Relaxed structures: amorphous B45C38H17 at 1.820 g/cm³

A learned potential made each cell by melting and quenching, and DFT then relaxed it at 0 K.

A cell of the glass, at a fixed density (B51C43H19), relaxed in r2SCAN+rVV10:
113
Lattice="9.9723 0 0 0 9.9723 0 0 0 9.9723" pbc="T T T"
B 5.678 5.014 0.175
H 5.865 1.464 0.317
B 5.736 0.215 0.36
B 0.852 7.306 0.428
B 3.613 6.86 0.603
B 3.825 9.86 0.637
C 6.667 4.027 0.676
C 4.066 5.319 0.666
B 3.658 3.814 0.94
C 2.596 0.861 1.017
C 2.236 9.355 1.083
B 8.425 2.235 1.182
C 0.191 4.154 1.158
B 5.984 2.696 1.347
H 6.663 8.352 1.399
B 9.179 6.456 1.464
C 6.389 9.401 1.544
B 3.626 8.294 1.582
C 9.682 2.928 1.757
C 4.43 2.808 1.865
C 0.829 6.689 1.897
B 3.746 1.343 2.031
C 7.178 1.895 2.121
B 7.141 4.939 2.074
B 4.855 9.527 2.065
B 0.725 5.168 2.198
B 7.369 0.371 2.266
C 8.006 6.182 2.379
B 2.202 8.706 2.592
C 0.215 2.389 2.976
C 1.413 7.422 2.98
C 8.668 9.918 3.088
B 9.607 1.016 3.18
B 4.977 3.534 3.231
B 6.686 2.704 3.345
C 6.78 4.215 3.344
B 3.816 8.676 3.308
C 4.203 0.398 3.355
H 5.71 6.504 3.543
B 2.688 0.069 3.632
B 7.903 6.772 3.718
B 0.971 4.582 3.755
C 1.004 3.059 3.934
H 3.176 4.601 3.999
B 8.381 8.834 3.964
C 4.277 4.74 4.084
B 4.649 6.254 4.056
C 1.509 6.92 4.341
H 6.061 0.299 4.379
C 5.15 0.907 4.449
C 5.558 2.372 4.397
H 0.776 0.132 4.609
C 3.988 7.64 4.57
C 1.781 0.588 4.801
C 7.095 4.517 4.79
C 1.103 5.66 4.847
C 7.899 7.764 4.799
H 8.192 4.494 4.921
B 1.575 2.18 5.069
B 4.709 3.613 5.149
H 6.757 5.499 5.161
B 2.551 7.624 5.248
H 4.781 8.077 5.209
H 4.712 0.648 5.411
B 6.42 3.294 5.651
B 2.296 9.854 6.123
B 7.444 8.118 6.227
H 6.689 0.438 6.312
H 7.142 2.614 6.321
B 0.859 5.261 6.354
C 1.441 2.631 6.527
H 9.086 0.796 6.604
H 3.569 1.655 6.635
C 4.972 3.636 6.614
C 2.081 8.342 6.6
C 0.775 3.79 6.934
C 7.083 9.566 6.868
C 3.083 0.801 7.116
H 4.844 4.589 7.131
B 8.627 9.791 7.142
B 0.671 7.873 7.249
H 4.975 2.791 7.295
C 0.466 6.305 7.462
B 1.737 1.524 7.584
C 7.208 7.305 7.6
B 6.211 8.53 7.647
H 6.83 6.289 7.682
B 3.064 8.009 7.753
B 4.011 0.082 8.039
C 9.519 8.819 7.988
B 9.775 3.469 8.069
C 4.644 8.564 8.14
B 9.159 5.847 8.282
B 8.573 7.586 8.372
C 8.638 4.431 8.569
C 9.691 2.149 8.836
C 0.838 1.192 8.855
H 2.968 3.523 8.882
B 3.998 7.292 8.881
B 0.583 9.578 8.984
B 0.939 6.016 9.111
H 7.661 1.421 9.194
C 4.699 9.825 9.285
B 2.348 7.373 9.353
B 4.772 6.016 9.458
C 8.417 2.097 9.623
B 7.775 3.65 9.583
B 9.35 6.671 9.774
B 2.003 1.816 9.947
C 2.486 3.347 9.864
B 1.279 4.355 9.918
B 9.497 4.91 9.867
C 1.438 8.71 9.96

A cell of the glass, at a fixed density (B52C44H20), relaxed in r2SCAN+rVV10:
116
Lattice="10.0446 0 0 0 10.0446 0 0 0 10.0446" pbc="T T T"
H 6.469 1.985 0.092
C 2.754 3.295 0.396
H 6.081 5.439 0.409
H 8.362 6.813 0.567
H 0.374 2.644 0.676
C 4.225 3.519 0.758
H 7.198 0.623 0.924
C 3.17 4.699 0.901
C 3.051 8.281 0.894
B 2.607 9.788 0.867
C 6.941 1.69 1.046
B 8.303 2.538 1.076
H 2.174 2.687 1.077
B 8.878 4.835 1.1
B 0.366 6.649 1.198
C 8.856 6.355 1.447
C 8.429 3.695 2.038
B 4.763 2.891 2.128
C 2.424 0.474 2.209
C 5.951 1.879 2.16
B 2.252 7.822 2.176
H 1.748 1.334 2.279
B 2.506 5.184 2.251
C 1.516 6.438 2.319
H 9.647 8.673 2.74
B 7.954 6.561 2.781
H 7.804 8.845 2.819
H 6.3 5.204 2.944
C 7.158 7.969 2.913
C 5.863 8.3 3.202
B 1.711 9.119 3.229
C 6.203 1.041 3.337
C 7.89 3.907 3.293
H 5.14 7.482 3.314
H 9.861 0.251 3.355
B 3.043 0.214 3.533
C 7.253 5.243 3.507
C 0.108 9.247 3.52
C 4.194 3.313 3.579
H 8.969 6.899 3.618
B 5.394 9.724 3.65
B 2.977 4.327 3.744
C 1.114 6.129 3.808
B 1.241 4.561 3.912
H 4.038 2.366 4.128
H 5.054 3.737 4.128
C 7.19 1.376 4.221
B 8.152 2.613 4.224
B 9.918 6.723 4.41
H 6.977 5.417 4.548
B 2.566 5.935 4.558
C 2.539 9.48 4.663
B 4.103 9.69 4.834
C 9.476 2.419 5.015
B 9.807 8.847 5.021
H 7.35 0.671 5.05
B 0.475 3.529 5.106
B 2.034 4.066 5.385
H 6.026 7.249 5.443
B 9.843 1.21 5.746
C 9.528 7.475 5.656
B 1.856 9.704 6.033
B 3.211 6.454 6.139
C 0.274 9.895 6.201
B 8.873 6.157 6.275
C 4.264 9.807 6.386
C 6.18 7.201 6.525
B 1.095 3.788 6.725
B 2.444 5.094 6.792
B 7.254 6.025 6.864
C 6.849 4.342 7.029
B 9.643 4.837 7.029
B 0.226 7.277 7.047
B 4.14 5.094 7.136
C 2.989 9.657 7.137
B 5.355 3.851 7.215
B 4.735 6.828 7.204
B 6.421 8.607 7.173
C 5.464 9.877 7.181
B 1.807 6.701 7.291
B 3.139 7.893 7.412
B 9.91 9.042 7.496
B 8.091 3.601 7.58
B 5.972 1.283 7.8
C 8.484 2.132 8.011
C 7.513 1.163 8.086
B 8.674 6.291 8.102
C 4.974 2.509 8.163
B 1.103 2.867 8.18
B 3.44 2.053 8.409
B 2.915 4.728 8.45
B 7.155 5.161 8.401
C 2.985 0.425 8.497
C 8.936 4.723 8.53
C 4.325 7.741 8.543
B 5.356 8.924 8.558
B 7.864 9.776 8.599
C 9.891 1.945 8.713
B 4.622 5.777 8.784
B 9.634 7.687 8.769
C 6.799 8.672 8.803
C 2.443 3.267 8.94
C 9.294 9.303 8.861
H 3.92 0.083 9.007
B 1.913 6.428 9.032
B 0.317 0.412 9.075
H 7.139 7.759 9.28
C 5.944 5.034 9.439
B 5.183 3.618 9.514
C 1.798 9.959 9.458
C 9.258 4.158 9.801
C 3.189 5.709 9.756
C 0.757 7.21 9.785
B 3.575 7.31 9.84
B 1.783 8.408 9.882
C 9.573 2.717 10.03

A cell of the glass, at a fixed density (B51C43H19), relaxed in r2SCAN+rVV10:
113
Lattice="9.9723 0 0 0 9.9723 0 0 0 9.9723" pbc="T T T"
B 7.611 3.678 0.045
C 3.225 0.373 0.15
B 5.852 3.573 0.112
B 2.28 3.569 0.203
C 8.141 5.222 0.302
C 4.077 7.758 0.275
C 0.73 3.671 0.419
B 4.346 9.263 0.409
C 5.12 2.246 0.548
B 5.193 5.146 0.47
H 1.114 8.254 0.653
B 6.69 6.128 0.835
B 5.139 6.803 0.781
B 9.784 5.273 0.868
B 3.382 5.115 1.008
H 8.584 8.987 1.056
B 6.747 4.527 1.295
C 5.579 9.583 1.312
B 5.863 1.125 1.388
C 3.023 1.125 1.524
B 8.459 1.921 1.452
B 3.955 2.38 1.543
C 3.088 3.659 1.723
B 4.558 8.221 1.865
B 6.653 8.632 1.87
B 0.439 3.72 2.118
C 8.175 8.869 2.087
B 6.146 7.059 2.208
B 8.257 0.412 2.448
C 7.121 1.513 2.368
C 0.226 5.552 2.371
B 1.821 6.186 2.403
C 2.129 1.026 2.549
C 9.553 1.164 2.553
C 9.327 2.687 2.646
B 0.842 0.19 2.651
B 9.341 7.962 2.723
B 7.831 2.99 2.801
C 2.049 3.537 2.798
B 2.09 7.785 2.819
C 0.781 8.623 2.822
C 6.959 4.31 2.862
B 3.047 4.94 2.852
B 7.556 5.812 3.1
C 9.107 6.342 3.178
C 3.655 8.038 3.174
B 1.257 4.824 3.374
B 5.498 4.095 3.542
B 4.64 6.809 3.484
B 2.101 2.212 3.581
B 6.253 1.485 3.668
C 4.306 5.237 3.824
B 6.321 6.782 3.804
H 3.827 8.91 3.822
C 5.325 2.648 4.078
H 5.963 9.287 4.44
B 9.575 6.202 4.691
C 6.189 0.337 4.776
C 0.913 5.316 4.873
H 1.481 6.286 4.899
H 0.588 2.187 4.988
C 1.686 2.08 5.075
H 8.282 1.012 5.32
C 4.699 2.275 5.262
H 8.821 8.11 5.344
H 1.847 1.048 5.414
B 4.203 5.182 5.421
B 6.448 6.598 5.459
C 7.448 0.402 5.668
C 5.146 0.945 5.773
B 1.712 4.55 5.931
C 9.015 7.155 5.85
H 4.369 0.293 6.188
C 2.16 3.002 6.249
B 3.843 3.077 6.259
C 5.221 6.048 6.282
H 9.828 1.068 6.379
C 7.73 6.625 6.374
H 4.666 6.955 6.603
H 9.77 7.341 6.618
B 3.171 4.558 6.674
B 6.305 1.349 6.759
C 7.551 9.806 6.929
H 6.796 9.083 7.253
C 9.842 0.885 7.446
H 2.281 1.04 7.395
B 5.99 5.516 7.589
C 7.474 5.948 7.573
C 6.815 2.297 7.72
H 0.172 4.464 7.697
B 1.867 2.377 7.755
H 0.443 6.187 7.848
B 4.1 3.503 7.88
C 8.537 0.27 7.955
B 1.283 0.637 8.13
C 0.451 2.03 8.268
B 6.047 3.428 8.29
C 0.061 5.318 8.392
B 7.86 1.597 8.604
B 3.261 4.738 8.569
B 5.104 4.645 8.744
B 8.472 5.515 8.681
H 8.695 9.453 8.701
C 2.939 2.886 8.877
H 0.707 7.897 8.951
B 1.975 9.715 9.344
B 9.878 2.619 9.531
C 1.527 8.234 9.592
B 3.824 1.771 9.666
C 0.853 5.176 9.685
C 2.413 5.605 9.676
B 2.691 7.208 9.792
C 8.377 2.324 9.899

A cell of the glass, at a fixed density (B52C44H20), relaxed in r2SCAN+rVV10:
116
Lattice="10.0446 0 0 0 10.0446 0 0 0 10.0446" pbc="T T T"
C 3.878 9.884 0.103
B 1.817 4.127 0.153
B 4.884 5.019 0.261
C 8.036 8.226 0.322
B 7.788 1.025 0.379
B 4.24 1.401 0.383
C 2.131 2.596 0.476
B 8.491 5.436 0.458
B 4.638 7.009 0.548
B 8.724 3.361 0.561
B 9.173 7.034 0.623
H 2.271 6.16 0.811
B 7.471 6.721 0.857
C 7.561 2.449 1.105
B 7.52 9.535 1.098
C 1.857 5.233 1.219
B 6.027 2.848 1.408
C 3.645 9.207 1.374
C 3.792 7.82 1.522
C 5.344 4.3 1.594
C 9.186 4.433 1.552
B 0.35 5.516 1.59
B 5.721 5.78 1.645
C 5.076 1.652 1.652
H 0.943 7.633 1.85
C 0.046 7.009 1.94
B 1.98 2.166 2.003
C 6.513 9.297 2.217
B 5.37 0.327 2.44
C 6.839 6.553 2.377
B 3.756 1.744 2.536
B 7.746 2.629 2.711
B 3.419 10.012 2.698
B 2.216 5.22 2.764
C 8.432 4.121 2.93
B 3.468 7.449 2.934
B 6.553 7.994 3.017
C 0.881 2.471 3.062
B 4.641 4.268 3.143
B 9.961 3.829 3.248
B 7.477 5.331 3.326
C 9.491 7.304 3.34
H 8.874 8.214 3.347
C 3.569 3.072 3.407
C 3.154 6.137 3.56
B 6.531 0.154 3.746
H 0.615 1.603 3.674
B 2.034 3.397 3.661
H 8.833 6.488 3.672
C 7.451 1.526 3.849
C 1.144 4.697 3.906
B 4.641 0.064 4.065
H 8.488 1.19 4.059
B 3.518 8.837 4.104
B 1.62 6.256 4.215
H 1.023 8.39 4.291
C 5.356 4.854 4.427
C 0.553 7.401 4.376
C 6.65 5.285 4.605
C 6.47 8.674 4.601
H 7.191 2.07 4.769
B 3.655 2.425 4.904
B 4.964 8.423 4.9
B 3.207 6.241 5.167
B 3.622 0.808 5.335
B 1.52 5.082 5.534
C 3.648 7.81 5.484
B 4.629 4.882 5.817
B 0.577 6.968 5.933
B 7.388 8.42 5.869
H 8.018 0.553 6.03
C 3.958 3.443 6.046
H 9.362 5.097 6.029
B 6.8 5.786 6.078
B 2.962 4.784 6.356
B 2.657 8.649 6.373
C 3.059 0.105 6.546
C 0.258 5.464 6.465
H 9.182 9.366 6.507
C 8.1 9.644 6.543
C 7.504 7.025 6.597
H 5.905 1.477 6.652
H 7.244 2.635 6.773
C 1.316 7.963 6.94
C 5.709 5.187 7.032
C 6.271 2.358 7.191
B 5.277 3.561 7.169
B 3.442 3.193 7.442
C 2.942 0.658 7.867
C 2.824 4.638 7.985
B 0.346 5.284 8.028
B 7.92 6.955 8.081
B 8.05 9.774 8.116
C 3.163 1.962 8.236
H 6.479 2.045 8.22
C 0.774 8.177 8.187
H 8.714 1.808 8.498
B 5.754 5.001 8.522
H 5.395 9.787 8.55
C 1.648 4.647 8.709
B 9.448 7.604 8.756
C 8.025 8.422 8.85
C 8.261 0.94 8.982
B 4.124 4.011 8.962
B 9.141 5.936 8.993
B 2.732 9.76 9.063
B 7.233 5.727 9.324
B 6.787 7.46 9.338
C 1.503 8.856 9.319
C 4.92 9.18 9.324
H 9.253 3.217 9.548
C 3.483 2.497 9.609
C 5.335 7.898 9.555
H 0.81 9.498 9.904
H 1.401 1.93 10.027
H 1.773 8.072 10.041

A cell of the glass, at a fixed density (B51C43H19), relaxed in r2SCAN+rVV10:
113
Lattice="9.9723 0 0 0 9.9723 0 0 0 9.9723" pbc="T T T"
H 6.304 5.518 0.291
B 1.997 1.492 0.356
H 2.044 2.674 0.448
B 9.396 6.219 0.369
B 0.957 8.85 0.458
B 0.515 0.618 0.737
B 5.013 3.707 0.652
C 5.015 9.938 0.738
B 6.772 2.817 0.756
C 6.196 4.636 0.908
B 3.906 8.856 0.936
C 1.91 6.222 1.015
B 0.799 5.154 1.194
B 2.143 0.031 1.348
B 0.484 7.424 1.254
H 7.87 7.745 1.269
H 9.632 0.99 1.423
C 4.638 1.167 1.427
C 5.427 2.36 1.462
B 8.667 5.16 1.508
C 7.377 4.28 1.598
B 8.713 7.009 1.686
H 9.678 2.58 1.815
H 8.421 9.44 1.992
B 3.177 1.269 2.067
B 2.378 7.066 2.261
H 5.255 2.872 2.414
H 2.705 3.452 2.382
C 9.914 4.628 2.41
C 3.487 8.297 2.358
C 9.414 3.184 2.682
B 7.83 3.311 2.768
H 6.474 6.572 2.869
C 2.835 2.557 3.008
B 9.727 7.208 3.036
C 8.513 9.71 3.041
B 2.922 9.59 3.124
H 7.871 0.568 3.319
B 3.824 7.256 3.482
H 3.734 2.747 3.615
B 0.12 5.627 3.594
C 9.919 9.776 3.578
C 2.432 6.641 3.691
C 0.444 8.467 3.745
C 0.088 2.615 3.895
C 6.222 6.36 3.904
B 1.663 2.461 4.035
C 7.048 2.901 4.033
B 8.749 8.521 4.01
H 5.967 3.029 4.109
H 8.121 5.498 4.25
B 0.422 1.099 4.305
C 4.937 6.682 4.358
B 1.723 7.843 4.489
C 7.178 5.764 4.72
C 2.68 9.965 4.716
B 1.988 5.905 4.947
C 1.841 1.157 5.072
C 0.541 5.17 5.081
B 9.23 2.346 5.222
C 7.696 2.491 5.158
B 0.623 3.543 5.163
C 8.346 8.432 5.502
C 4.534 6.322 5.669
H 7.267 8.311 5.656
B 2.409 8.913 5.788
C 1.877 2.428 5.867
H 8.584 9.421 5.933
H 7.103 2.299 6.057
C 7.041 5.696 6.117
C 3.153 5.994 6.057
B 2.182 7.353 6.09
H 4.894 3.615 6.159
C 9.815 5.9 6.235
B 9.073 7.364 6.361
B 0.319 2.243 6.501
B 5.686 6.106 6.66
B 8.328 5.883 6.905
B 2.771 3.103 6.988
H 3.621 0.877 7.142
C 4.282 3.713 7.053
B 3.069 4.918 7.179
B 1.613 8.439 7.233
B 0.54 7.05 7.338
B 0.363 5.333 7.642
C 8.647 7.279 7.897
B 1.746 4.329 7.979
C 3.364 1.395 8.068
C 0.039 2.191 8.084
B 4.59 4.792 8.183
C 5.522 6.065 8.236
B 3.958 2.725 8.376
H 6.548 5.815 8.53
C 7.866 8.352 8.594
B 1.423 9.301 8.632
B 0.477 3.658 8.74
B 9.403 6.223 8.709
B 8.716 2.301 8.814
C 5.096 7.367 8.887
C 2.436 0.724 8.984
B 0.792 1.073 8.974
B 6.282 8.399 9.048
B 3.047 4.976 9.129
C 8.521 9.45 9.162
C 0.012 9.677 9.403
C 3.955 3.797 9.528
B 3.704 7.563 9.522
B 7.432 0.543 9.638
C 7.608 2.082 9.691
B 9.669 4.76 9.739
B 2.67 9.156 9.81
C 2.81 6.325 9.876
C 6.127 9.702 9.914

A cell of the glass, at a fixed density (B51C43H19), relaxed in r2SCAN+rVV10:
113
Lattice="9.9723 0 0 0 9.9723 0 0 0 9.9723" pbc="T T T"
B 9.182 2.45 0.055
C 3.484 8.838 0.104
B 1.986 9.278 0.135
C 1.24 0.641 0.467
H 3.991 1.799 0.517
C 2.013 4.526 0.653
H 8.373 6.962 0.681
B 4.993 9.104 0.863
B 0.982 3.384 1.02
B 6.805 4.93 1.192
B 4.259 5.994 1.19
B 1.975 1.915 1.283
C 9.43 3.309 1.412
B 3.677 7.849 1.401
C 3.532 2.077 1.485
C 3.092 4.834 1.543
B 6.477 3.255 1.772
B 8.479 4.581 1.812
B 3.947 3.524 1.854
B 8.748 1.939 2.003
C 5.66 5.928 2.139
C 5.252 0.013 2.194
B 1.136 0.549 2.163
C 7.22 1.939 2.271
B 0.607 2.356 2.538
B 4.912 8.393 2.478
B 6.746 0.433 2.562
C 9.685 0.918 2.64
B 4.466 1.335 2.557
C 6.06 7.341 2.651
C 5.247 3.631 2.761
C 8.934 5.457 2.972
B 8.259 6.693 3.016
C 7.315 7.828 3.006
B 3.148 8.223 2.974
B 2.779 4.939 3.122
C 7.662 9.305 3.343
B 2.191 9.674 3.26
C 5.33 5.019 3.385
B 4.05 9.661 3.503
B 9.231 9.709 3.534
C 5.11 2.35 3.661
B 6.697 2.422 3.815
B 0.758 3.237 3.917
C 1.521 4.661 3.905
B 9.832 4.805 4.023
H 6.16 5.092 4.103
C 3.97 5.258 4.098
B 4.271 8.124 4.262
H 7.277 9.455 4.385
B 3.298 0.859 4.544
B 3.473 6.752 4.565
B 0.569 9.092 4.563
C 3.996 2.373 4.746
C 7.724 2.752 5.031
B 9.232 3.414 4.983
B 3.475 3.917 4.967
H 8.061 1.688 5.057
B 1.188 5.602 5.063
B 1.96 9.832 5.109
B 1.092 1.209 5.344
C 0.619 2.566 5.398
C 2.096 6.878 5.432
C 9.822 4.956 5.7
C 1.364 8.28 5.713
H 4.436 2.212 5.753
H 7.204 6.37 6.165
B 0.823 3.808 6.292
H 9.178 5.577 6.314
C 7.063 2.963 6.448
B 2.734 4.324 6.405
H 6.229 2.237 6.519
H 8.484 0.419 6.621
H 4.551 9.032 6.789
B 2.544 6.38 6.867
B 6.544 4.286 7.097
C 6.897 5.81 7.053
C 1.077 8.266 7.187
H 3.275 0.113 7.396
H 4.988 0.626 7.427
C 8.671 1.015 7.523
H 1.979 1.72 7.577
C 4.296 9.757 7.578
B 7.947 2.366 7.698
C 3.023 5.005 7.692
B 1.728 3.89 7.828
C 1.865 7.308 7.844
B 0.09 8.979 8.182
C 6.763 6.446 8.26
C 9.578 0.47 8.405
C 2.152 2.462 8.368
C 5.662 4.052 8.418
H 0.838 4.636 8.445
H 3.229 2.449 8.576
H 5.378 3.005 8.629
B 4.366 4.977 8.552
H 8.651 4.072 8.708
B 4.565 9.082 8.949
C 8.13 3.151 9.072
B 6.976 7.717 9.111
B 1.951 5.212 9.18
C 1.943 6.786 9.268
C 9.568 8.015 9.345
B 6.082 5.536 9.382
H 6.606 9.747 9.48
B 1.35 2.04 9.624
C 4.596 6.01 9.582
C 5.978 8.839 9.583
C 9.959 1.153 9.656
B 6.847 3.958 9.721
B 3.497 7.101 9.804
C 8.375 7.594 9.758
B 1.021 7.902 9.815
